Relaxed point defects in SrSiAu2Se4 (C2221)

Each is one defect in a periodic cell, named by the atoms that it adds and removes. Nearby atoms may have rearranged, and its site needn't be the most stable one. Unless it was free, the lattice is the bulk crystal's, which may come from another functional.

Au in place of one Se atom (Au13Se23Si6Sr6, charge +1), loosely relaxed in r2SCAN+rVV10:
48
Lattice="0 -10.778 0 0 0 -11.0839 10.1252 -5.389 0" pbc="T T T"
Se 7.864 -12.668 -10.991
Se 8.024 -8.895 -10.972
Si 6.617 -10.724 -10.936
Au 6.587 -4.457 -9.997
Au 3.321 -9.828 -9.851
Au 10.017 -9.846 -9.857
Se 2.02 -5.462 -9.18
Se 8.766 -5.228 -9.188
Au 5.595 -10.578 -8.802
Sr 0.068 -7.881 -8.361
Sr 3.202 -2.568 -8.442
Sr 6.979 -7.584 -8.251
Se 8.021 -10.959 -7.481
Se 1.439 -10.871 -7.464
Se 4.815 -5.354 -7.478
Au 3.643 -9.906 -6.846
Au 0.017 -4.416 -6.804
Au 6.891 -4.407 -6.602
Se 5.586 -8.882 -5.696
Se 2.084 -3.546 -5.668
Se 8.961 -14.278 -5.618
Se 2.155 -7.28 -5.644
Si 3.473 -5.395 -5.597
Se 5.486 -12.637 -5.51
Si 0.144 -10.772 -5.548
Si 6.854 -10.799 -5.503
Se 8.89 -7.24 -5.532
Au 0.136 -6.332 -4.576
Au 3.509 -11.671 -4.454
Au 6.855 -6.352 -4.451
Se 1.416 -10.785 -3.619
Se 8.184 -10.833 -3.633
Se 4.733 -5.431 -3.646
Sr 3.35 -8.296 -2.843
Sr 10.093 -8.297 -2.795
Sr 6.646 -13.667 -2.69
Se 1.832 -5.436 -1.921
Se 8.684 -5.345 -1.934
Se 5.343 -10.712 -1.79
Au 6.635 -6.39 -1.074
Au 3.266 -11.705 -0.974
Au 9.95 -11.839 -0.922
Se 4.548 -7.321 -0.109
Si 3.217 -5.449 -0.07
Se 1.167 -1.876 -0.069
Se 1.332 -8.937 -0.019
Si 10.014 -5.351 -0.044
Se 4.573 -3.585 -0.045

Au in place of one Se atom (Au13Se23Si6Sr6, charge +3), relaxed in r2SCAN+rVV10:
48
Lattice="0 -10.778 0 0 0 -11.0839 10.1252 -5.389 0" pbc="T T T"
Si 9.964 -5.383 -11.068
Se 7.982 -8.933 -11.009
Se 1.099 -1.926 -10.967
Si 6.565 -10.735 -10.889
Se 7.786 -12.701 -10.744
Au 6.503 -4.409 -10.332
Au 10.008 -9.857 -9.929
Au 3.324 -9.781 -9.929
Se 2.019 -5.451 -9.221
Se 8.605 -5.156 -9.222
Au 5.531 -10.536 -8.758
Sr 3.285 -2.543 -8.49
Sr 0.082 -7.874 -8.262
Sr 7.059 -7.631 -8.174
Se 8.049 -10.831 -7.476
Se 4.941 -5.277 -7.541
Se 1.38 -10.841 -7.441
Au 3.58 -9.831 -6.824
Au 0.046 -4.317 -6.806
Au 6.969 -4.399 -6.464
Se 2.185 -7.203 -5.748
Si 3.53 -5.33 -5.698
Se 2.144 -3.478 -5.733
Se 5.563 -12.584 -5.631
Se 5.551 -8.838 -5.632
Si 6.887 -10.726 -5.489
Se 9.02 -14.263 -5.424
Si 0.201 -10.772 -5.449
Se 8.892 -7.206 -5.426
Au 0.146 -6.272 -4.688
Au 3.564 -11.734 -4.53
Au 6.8 -6.332 -4.383
Se 4.671 -5.328 -3.687
Se 1.534 -10.831 -3.556
Se 8.215 -10.792 -3.619
Sr 3.451 -8.292 -2.95
Sr 6.809 -13.657 -2.786
Sr 0.089 -2.943 -2.775
Se 1.694 -5.653 -1.958
Se 8.728 -5.421 -1.93
Se 5.298 -10.844 -1.724
Au 6.624 -6.429 -1.136
Au 9.86 -12.018 -0.793
Au 3.248 -11.812 -0.742
Se 4.432 -3.641 -0.353
Si 3.126 -5.542 -0.153
Se 4.55 -7.355 -0.091
Se 1.285 -8.971 -0.036

Au in place of one Se atom (Au13Se23Si6Sr6, charge -1), loosely relaxed in r2SCAN+rVV10:
48
Lattice="0 -10.778 0 0 0 -11.0839 10.1252 -5.389 0" pbc="T T T"
Si 3.283 -5.417 -11.054
Si 9.955 -5.381 -11.035
Se 4.614 -3.538 -11.04
Se 1.239 -1.822 -11.022
Au 10.041 -9.904 -9.989
Au 6.626 -4.427 -9.953
Au 2.812 -9.691 -9.567
Au 5.294 -10.679 -9.426
Se 2.005 -5.436 -9.137
Se 8.699 -5.382 -9.097
Sr 6.681 -7.933 -8.378
Sr 3.167 -2.385 -8.348
Sr 0.07 -7.977 -8.223
Se 8.115 -10.768 -7.501
Se 4.872 -5.397 -7.449
Se 1.406 -10.787 -7.164
Au 4.07 -9.811 -7.232
Au 0.102 -4.431 -6.663
Au 6.923 -4.449 -6.504
Se 5.468 -12.556 -5.697
Si 6.867 -10.73 -5.555
Se 2.206 -7.281 -5.573
Si 3.525 -5.398 -5.582
Se 2.177 -3.534 -5.621
Se 8.926 -14.288 -5.417
Se 5.574 -8.859 -5.426
Si 0.113 -10.803 -5.338
Se 8.896 -7.28 -5.34
Au 3.505 -11.602 -4.571
Au 0.205 -6.347 -4.459
Au 6.864 -6.357 -4.316
Se 8.184 -10.859 -3.661
Se 4.751 -5.384 -3.613
Se 1.474 -10.829 -3.461
Sr 6.713 -13.704 -2.918
Sr 3.45 -8.345 -2.833
Sr 10.082 -8.333 -2.637
Se 5.346 -10.802 -1.971
Se 2.032 -5.283 -1.903
Se 8.644 -5.451 -1.848
Au 10.097 -11.748 -1.21
Au 6.565 -6.446 -1.014
Au 3.319 -11.553 -0.818
Se 8.044 -12.744 -0.272
Si 6.75 -10.865 -0.088
Se 8.102 -8.967 -0.084
Se 1.097 -8.877 -0.058
Se 4.51 -7.367 -0.022

Au in place of one Se atom (Au13Se23Si6Sr6, charge -2, atomic moments summing to 0.5 μB), relaxed in r2SCAN+rVV10:
48
Lattice="0 -10.778 0 0 0 -11.0839 10.1252 -5.389 0" pbc="T T T"
Si 6.66 -10.737 -10.986
Se 8.176 -8.907 -11.008
Si 9.942 -5.428 -11.045
Se 1.218 -1.85 -11.045
Au 6.576 -4.511 -10.115
Au 0.008 -4.485 -9.858
Au 2.703 -9.3 -9.483
Au 5.091 -10.535 -9.33
Se 2.125 -5.52 -9.212
Se 8.656 -5.342 -9.126
Sr 3.204 -2.429 -8.513
Sr 0.082 -7.989 -8.239
Sr 6.841 -7.919 -8.247
Se 4.983 -5.318 -7.528
Se 8.072 -10.838 -7.445
Au 4.063 -9.169 -7.26
Se 1.429 -10.884 -7.2
Au 0.088 -4.446 -6.762
Au 7.008 -4.438 -6.47
Se 2.186 -3.533 -5.787
Se 2.256 -7.288 -5.745
Si 3.55 -5.377 -5.718
Se 5.492 -12.609 -5.632
Si 6.883 -10.8 -5.468
Se 9.031 -14.351 -5.373
Si 0.172 -0.125 -5.377
Se 5.652 -8.907 -5.293
Se 8.853 -7.314 -5.309
Au 0.269 -6.354 -4.575
Au 3.548 -11.709 -4.47
Au 6.81 -6.341 -4.29
Se 4.666 -5.337 -3.697
Se 8.265 -10.955 -3.612
Se 1.487 -10.949 -3.454
Sr 3.431 -8.433 -2.949
Sr 6.7 -13.69 -2.783
Sr 9.99 -8.373 -2.575
Se 1.878 -5.422 -1.978
Se 5.384 -10.781 -1.88
Se 8.656 -5.451 -1.878
Au 6.572 -6.525 -1.176
Au 9.971 -11.752 -1.014
Au 3.402 -11.442 -0.494
Se 1.045 -8.918 -0.183
Se 4.503 -7.44 -0.217
Se 4.574 -3.634 -0.16
Si 3.262 -5.514 -0.13
Se 7.92 -12.672 -0.003

Au in place of one Sr atom (Au13Se24Si6Sr5, charge +1), loosely relaxed in r2SCAN+rVV10:
48
Lattice="0 -10.778 0 0 0 -11.0839 10.1252 -5.389 0" pbc="T T T"
Se 7.835 -12.668 -11.054
Si 6.56 -10.78 -11.075
Se 7.971 -8.951 -11.059
Au 6.549 -4.423 -10.175
Au 3.152 -9.833 -9.994
Au 10.001 -9.83 -9.944
Se 8.571 -5.567 -9.4
Se 5.257 -10.775 -9.155
Se 1.987 -5.417 -9.171
Sr 3.324 -2.565 -8.43
Sr 6.61 -7.996 -8.326
Au 9.21 -14.681 -7.743
Se 8.264 -10.741 -7.452
Se 1.591 -10.802 -7.382
Se 4.981 -5.261 -7.401
Au 0.205 -4.328 -6.596
Au 3.601 -9.737 -6.461
Au 6.894 -4.177 -6.196
Se 5.639 -12.554 -5.695
Se 2.291 -7.189 -5.703
Se 8.963 -7.172 -5.639
Si 3.61 -5.339 -5.551
Si 0.302 -10.791 -5.472
Si 7.045 -10.713 -5.536
Se 2.282 -3.457 -5.547
Se 5.667 -8.853 -5.392
Se 9.176 -14.18 -5.314
Au 0.248 -6.356 -4.634
Au 3.621 -11.826 -4.491
Au 6.9 -6.383 -4.532
Se 8.291 -10.891 -3.6
Se 4.831 -5.414 -3.592
Se 1.546 -10.919 -3.535
Sr 3.248 -8.261 -2.763
Sr 10.065 -8.328 -2.8
Sr 6.573 -13.6 -2.703
Se 8.633 -5.38 -2.026
Se 5.299 -10.679 -1.923
Se 1.846 -5.419 -1.931
Au 6.589 -6.427 -1.123
Au 3.252 -11.725 -1.043
Au 9.931 -11.779 -0.944
Si 10.011 -5.381 -0.164
Se 4.523 -3.525 -0.142
Se 1.154 -1.9 -0.088
Se 1.15 -8.907 -0.002
Se 4.517 -7.286 -0.046
Si 3.176 -5.406 -0.032

Au in place of one Sr atom (Au13Se24Si6Sr5, charge -1), loosely relaxed in r2SCAN+rVV10:
48
Lattice="0 -10.778 0 0 0 -11.0839 10.1252 -5.389 0" pbc="T T T"
Se 7.95 -8.97 -11.076
Si 3.191 -5.358 -11.063
Se 4.647 -3.545 -11.082
Si 9.884 -5.473 -11.027
Se 1.004 -8.908 -10.634
Au 3.161 -9.858 -9.872
Au 9.961 -9.823 -9.939
Au 6.603 -4.539 -9.907
Se 5.305 -10.844 -9.203
Se 8.604 -5.77 -9.165
Se 1.955 -5.346 -9.144
Au 0.01 -8.465 -8.414
Sr 6.673 -8.081 -8.335
Sr 3.592 -2.675 -8.256
Se 1.606 -11.169 -7.431
Se 8.181 -10.807 -7.373
Se 4.877 -5.475 -7.374
Au 6.955 -4.335 -6.722
Au 3.536 -9.871 -6.609
Au 0.136 -4.402 -6.554
Se 9.173 -14.146 -6.152
Si 0.21 -10.757 -5.691
Se 2.204 -7.214 -5.566
Se 8.874 -7.143 -5.557
Se 2.22 -3.491 -5.561
Si 6.924 -10.749 -5.474
Se 5.559 -8.876 -5.515
Si 3.533 -5.37 -5.492
Se 5.531 -12.599 -5.441
Au 0.171 -6.387 -4.436
Au 6.929 -6.161 -4.445
Au 3.497 -11.692 -4.335
Se 1.351 -10.686 -3.663
Se 4.804 -5.346 -3.559
Se 8.208 -10.855 -3.541
Sr 10.105 -8.278 -2.857
Sr 3.482 -8.226 -2.899
Sr 6.587 -13.629 -2.655
Se 5.291 -10.684 -1.907
Se 1.896 -5.367 -1.901
Se 8.615 -5.341 -1.891
Au 3.177 -11.621 -1.111
Au 6.538 -6.383 -1.058
Au 9.976 -11.776 -1.007
Se 1.167 -1.876 -0.145
Se 7.893 -12.702 -0.036
Si 6.616 -10.824 -0.021
Se 4.457 -7.29 -0.047
